Relaxed crystal structures

SrCa2In2N4 (P-3m1), relaxed in r2SCAN:
{"group": "P-3m1", "cell": {"a": 3.847, "c": 12.102}, "sites": [["Sr", "1a", 0, 0, 0], ["Ca", "2d", "1/3", "2/3", 0.408], ["In", "2d", "1/3", "2/3", 0.7902], ["N", "2d", "1/3", "2/3", 0.1337], ["N", "2d", "1/3", "2/3", 0.6197]]}

SrCa2In2N4 (C2/c), relaxed in r2SCAN:
{"group": "C2/c", "cell": {"a": 11.04, "b": 8.737, "c": 6.136, "beta": 89.22}, "sites": [["Sr", "4e", 0, 0.3827, 0.25], ["Ca", "8f", 0.1125, 0.1345, 0.5703], ["In", "8f", 0.2085, 0.3811, 0.8813], ["N", "8f", 0.1604, 0.406, 0.5439], ["N", "8f", 0.1083, 0.1654, -0.0111]]}

SrCa2In2N4 (I41/acd), no spin, relaxed in r2SCAN:
{"group": "I4_1/acd", "origin": 2, "cell": {"a": 11.733, "c": 17.207}, "sites": [["Sr", "16f", 0.3795, 0.6295, 0.125], ["Ca", "32g", 0.1543, 0.3836, 0.2186], ["In", "32g", 0.0854, 0.1253, 0.314], ["N", "32g", 0.2269, 0.2025, 0.3805], ["N", "16d", 0, 0.25, 0.2346], ["N", "16e", 0.1873, 0, 0.25]]}

SrCa2In2N4 (Cmmm), relaxed in r2SCAN:
{"group": "Cmmm", "cell": {"a": 5.12, "b": 16.84, "c": 3.602}, "sites": [["Sr", "2a", 0, 0, 0], ["Ca", "4j", 0, 0.3701, 0.5], ["In", "4i", 0, 0.2008, 0], ["N", "4j", 0, 0.1205, 0.5], ["N", "4i", 0, 0.4624, 0]]}

SrN2 (Immm), relaxed in r2SCAN:
{"group": "Immm", "cell": {"a": 5.298, "b": 4.675, "c": 4.052}, "sites": [["Sr", "2a", 0, 0, 0], ["N", "4h", 0, 0.3642, 0.5]]}

SrCa2In2N4 (P21/m), relaxed in r2SCAN:
{"group": "P2_1/m", "cell": {"a": 3.537, "b": 5.155, "c": 67.185, "beta": 90.95}, "sites": [["Ca", "2e", 0.2536, 0.25, 0.0115], ["N", "2e", 0.254, 0.75, 0.0128], ["In", "2e", 0.7608, 0.75, 0.0342], ["In", "2e", 0.7677, 0.25, 0.0562], ["N", "2e", 0.2744, 0.25, 0.0776], ["Ca", "2e", 0.2748, 0.75, 0.0788], ["Ca", "2e", 0.7821, 0.25, 0.1019], ["N", "2e", 0.7825, 0.75, 0.1032], ["In", "2e", 0.2893, 0.75, 0.1246], ["In", "2e", 0.2961, 0.25, 0.1465], ["N", "2e", 0.8029, 0.25, 0.1679], ["Ca", "2e", 0.8033, 0.75, 0.1692], ["Ca", "2e", 0.3105, 0.25, 0.1923], ["N", "2e", 0.311, 0.75, 0.1935], ["In", "2e", 0.8177, 0.75, 0.2149], ["In", "2e", 0.8246, 0.25, 0.237], ["N", "2e", 0.3313, 0.25, 0.2583], ["Ca", "2e", 0.3317, 0.75, 0.2595], ["Ca", "2e", 0.8389, 0.25, 0.2827], ["N", "2e", 0.8393, 0.75, 0.2838], ["In", "2e", 0.3459, 0.75, 0.3051], ["In", "2e", 0.3537, 0.25, 0.3279], ["N", "2e", 0.8613, 0.25, 0.3485], ["Ca", "2e", 0.8607, 0.75, 0.3484], ["Sr", "2e", 0.4016, 0.25, 0.3775], ["N", "2e", 0.3352, 0.75, 0.3713], ["N", "2e", 0.5821, 0.75, 0.3849], ["Sr", "2e", 1.0489, 0.75, 0.4127], ["N", "2e", 0.8751, 0.25, 0.406], ["N", "2e", 0.1071, 0.25, 0.4203], ["Sr", "2e", 0.5911, 0.25, 0.4479], ["N", "2e", 0.5242, 0.75, 0.4401], ["N", "2e", 0.753, 0.75, 0.4546], ["Sr", "2e", 0.2226, 0.75, 0.4825], ["N", "2e", 0.0652, 0.25, 0.4757], ["N", "2e", 0.2983, 0.25, 0.49]]}

SrCa2In2N4 (P21/m), relaxed in r2SCAN:
{"group": "P2_1/m", "cell": {"a": 3.554, "b": 5.199, "c": 66.432, "beta": 90.69}, "sites": [["Ca", "2e", 0.2527, 0.25, 0.0118], ["N", "2e", 0.2529, 0.75, 0.0127], ["In", "2e", 0.7577, 0.75, 0.0343], ["In", "2e", 0.7629, 0.25, 0.0573], ["N", "2e", 0.2678, 0.25, 0.0793], ["Sr", "2e", 0.2679, 0.75, 0.0796], ["Ca", "2e", 0.7735, 0.25, 0.1046], ["N", "2e", 0.774, 0.75, 0.1068], ["In", "2e", 0.2787, 0.75, 0.1278], ["In", "2e", 0.2839, 0.25, 0.1507], ["N", "2e", 0.7888, 0.25, 0.1728], ["Sr", "2e", 0.7889, 0.75, 0.173], ["Ca", "2e", 0.2945, 0.25, 0.198], ["N", "2e", 0.295, 0.75, 0.2003], ["In", "2e", 0.7997, 0.75, 0.2213], ["In", "2e", 0.8049, 0.25, 0.2443], ["N", "2e", 0.3098, 0.25, 0.2664], ["Sr", "2e", 0.3099, 0.75, 0.2665], ["Ca", "2e", 0.8155, 0.25, 0.2916], ["N", "2e", 0.8161, 0.75, 0.2938], ["In", "2e", 0.3211, 0.75, 0.3147], ["In", "2e", 0.3258, 0.25, 0.3385], ["N", "2e", 0.8335, 0.25, 0.3598], ["Sr", "2e", 0.8367, 0.75, 0.3591], ["Ca", "2e", 0.4147, 0.25, 0.3882], ["N", "2e", 0.3098, 0.75, 0.3849], ["N", "2e", 0.5616, 0.75, 0.3982], ["Ca", "2e", 1.0319, 0.75, 0.4218], ["N", "2e", 0.89, 0.25, 0.4131], ["N", "2e", 0.117, 0.25, 0.4277], ["Ca", "2e", 0.5993, 0.25, 0.4523], ["N", "2e", 0.5061, 0.75, 0.4461], ["N", "2e", 0.7384, 0.75, 0.4605], ["Ca", "2e", 0.2127, 0.75, 0.4846], ["N", "2e", 0.077, 0.25, 0.4766], ["N", "2e", 0.3097, 0.25, 0.491]]}

SrCa2In2N4 (P21), relaxed in r2SCAN:
{"group": "P2_1", "cell": {"a": 3.519, "b": 5.082, "c": 69.183, "beta": 90.73}, "sites": [["Sr", "2a", 0.1614, 0, 0.1326], ["Sr", "2a", 0.1964, 0.0034, 0.9044], ["Sr", "2a", 0.2226, 0.9915, 0.981], ["Sr", "2a", 0.3151, 0.9939, 0.0569], ["Ca", "2a", 0.1866, 0.501, 0.2468], ["Ca", "2a", 0.203, 0.001, 0.3124], ["Ca", "2a", 0.2307, 0.5009, 0.4231], ["Ca", "2a", 0.2472, 0.0009, 0.4888], ["Ca", "2a", 0.2749, 0.5009, 0.5994], ["Ca", "2a", 0.2914, 0.001, 0.6651], ["Ca", "2a", 0.3189, 0.501, 0.7758], ["Ca", "2a", 0.3229, 0.0007, 0.8397], ["In", "2a", 0.17, 0.0008, 0.1801], ["In", "2a", 0.1759, 0.501, 0.2023], ["In", "2a", 0.2142, 0.001, 0.357], ["In", "2a", 0.2195, 0.5009, 0.3785], ["In", "2a", 0.2584, 0.0009, 0.5333], ["In", "2a", 0.2637, 0.5009, 0.5548], ["In", "2a", 0.3025, 0.001, 0.7097], ["In", "2a", 0.3079, 0.501, 0.7312], ["N", "2a", 0.1205, 0.877, 0.9429], ["N", "2a", 0.1476, 0.5007, 0.1384], ["N", "2a", 0.1869, 0.001, 0.248], ["N", "2a", 0.2027, 0.501, 0.3111], ["N", "2a", 0.2175, 0.8746, 0.0193], ["N", "2a", 0.2204, 0.1142, 0.0948], ["N", "2a", 0.22, 0.1138, 0.9425], ["N", "2a", 0.231, 0.0009, 0.4243], ["N", "2a", 0.2469, 0.5009, 0.4875], ["N", "2a", 0.2752, 0.0009, 0.6007], ["N", "2a", 0.2911, 0.501, 0.6638], ["N", "2a", 0.3193, 0.001, 0.7769], ["N", "2a", 0.3376, 0.1067, 0.0187], ["N", "2a", 0.338, 0.5009, 0.8403], ["N", "2a", 0.365, 0.8916, 0.095], ["N", "2a", 0.394, 0.5, 0.1255]]}

SrCa2In2N4 (Pnnm), relaxed in r2SCAN:
{"group": "Pnnm", "cell": {"a": 13.474, "b": 6.382, "c": 3.522}, "sites": [["Sr", "2a", 0, 0, 0], ["Ca", "4g", 0.2007, 0.3008, 0], ["In", "4g", 0.4121, 0.12, 0], ["N", "4g", 0.568, 0.2273, 0], ["N", "4g", 0.8237, 0.2932, 0]]}

SrCa2In2N4 (C2/m), relaxed in r2SCAN:
{"group": "C2/m", "cell": {"a": 16.663, "b": 5.108, "c": 3.613, "beta": 93.41}, "sites": [["Sr", "2a", 0, 0, 0], ["Ca", "4i", 0.6202, 0, 0.4581], ["In", "4i", 0.2022, 0, 0.9874], ["N", "4i", 0.1221, 0, 0.4698], ["N", "4i", 0.5273, 0, 0.8874]]}

SrCa2In2N4 (Cm), relaxed in r2SCAN:
{"group": "Cm", "cell": {"a": 16.574, "b": 5.169, "c": 3.62, "beta": 95.07}, "sites": [["Ca", "2a", 0, 0, 0], ["Sr", "2a", 0.6308, 0, 0.3935], ["Ca", "2a", 0.3846, 0, 0.4807], ["In", "2a", 0.2087, 0, 0.9073], ["In", "2a", 0.8093, 0, -0.0489], ["N", "2a", 0.1274, 0, 0.3747], ["N", "2a", 0.8933, 0, 0.4813], ["N", "2a", 0.5266, 0, 0.8211], ["N", "2a", 0.4749, 0, 0.0507]]}

SrInN (Cmcm), no spin, relaxed in r2SCAN:
{"group": "Cmcm", "cell": {"a": 3.537, "b": 12.647, "c": 5.391}, "sites": [["In", "4c", 0, 0.0618, 0.25], ["N", "4c", 0, 0.6742, 0.25], ["Sr", "4c", 0, 0.3199, 0.25]]}

Sr3In2N4 (I41/acd), no spin, relaxed in r2SCAN:
{"group": "I4_1/acd", "origin": 2, "cell": {"a": 12.298, "c": 17.188}, "sites": [["Sr", "16f", 0.3863, 0.6363, 0.125], ["Sr", "32g", 0.1646, 0.3699, 0.2357], ["In", "32g", 0.0831, 0.1259, 0.3133], ["N", "32g", 0.2167, 0.227, 0.3608], ["N", "16d", 0, 0.25, 0.2335], ["N", "16e", 0.1744, 0, 0.25]]}

SrCa2In2N4 (P21/m), relaxed in r2SCAN:
{"group": "P2_1/m", "cell": {"a": 3.556, "b": 5.152, "c": 16.667, "beta": 92.41}, "sites": [["Sr", "2e", 0.1862, 0.25, 0.0728], ["Ca", "2e", 0.3064, 0.25, 0.8109], ["Ca", "2e", 0.7407, 0.25, 0.4528], ["In", "2e", 0.205, 0.25, 0.2714], ["In", "2e", 0.7768, 0.25, 0.6368], ["N", "2e", 0.2601, 0.25, 0.551], ["N", "2e", 0.6224, 0.25, 0.9576], ["N", "2e", 0.6883, 0.25, 0.1879], ["N", "2e", 0.8539, 0.25, 0.9033]]}

SrCa2In2N4 (C2/m), relaxed in HSE06:
{"group": "C2/m", "cell": {"a": 14.196, "b": 3.588, "c": 12.025, "beta": 94.8}, "sites": [["Sr", "4i", 0.1468, 0, 0.4605], ["Ca", "4i", 0.2519, 0, 0.7552], ["Ca", "4i", 0.3448, 0, 0.0368], ["In", "4i", 0.0677, 0, 0.1878], ["In", "4i", 0.4274, 0, 0.2963], ["N", "4i", 0.0869, 0, 0.8221], ["N", "4i", 0.1905, 0, 0.1018], ["N", "4i", 0.3077, 0, 0.3871], ["N", "4i", 0.4187, 0, 0.6942]]}

SrCa2In2N4 (P21/m), relaxed in HSE06:
{"group": "P2_1/m", "cell": {"a": 3.552, "b": 5.138, "c": 16.724, "beta": 92.27}, "sites": [["Sr", "2e", 0.1928, 0.25, 0.0738], ["Ca", "2e", 0.3029, 0.25, 0.81], ["Ca", "2e", 0.7412, 0.25, 0.4528], ["In", "2e", 0.2071, 0.25, 0.2708], ["In", "2e", 0.7754, 0.25, 0.636], ["N", "2e", 0.2597, 0.25, 0.5512], ["N", "2e", 0.6293, 0.25, 0.958], ["N", "2e", 0.6919, 0.25, 0.1884], ["N", "2e", 0.8509, 0.25, 0.9023]]}
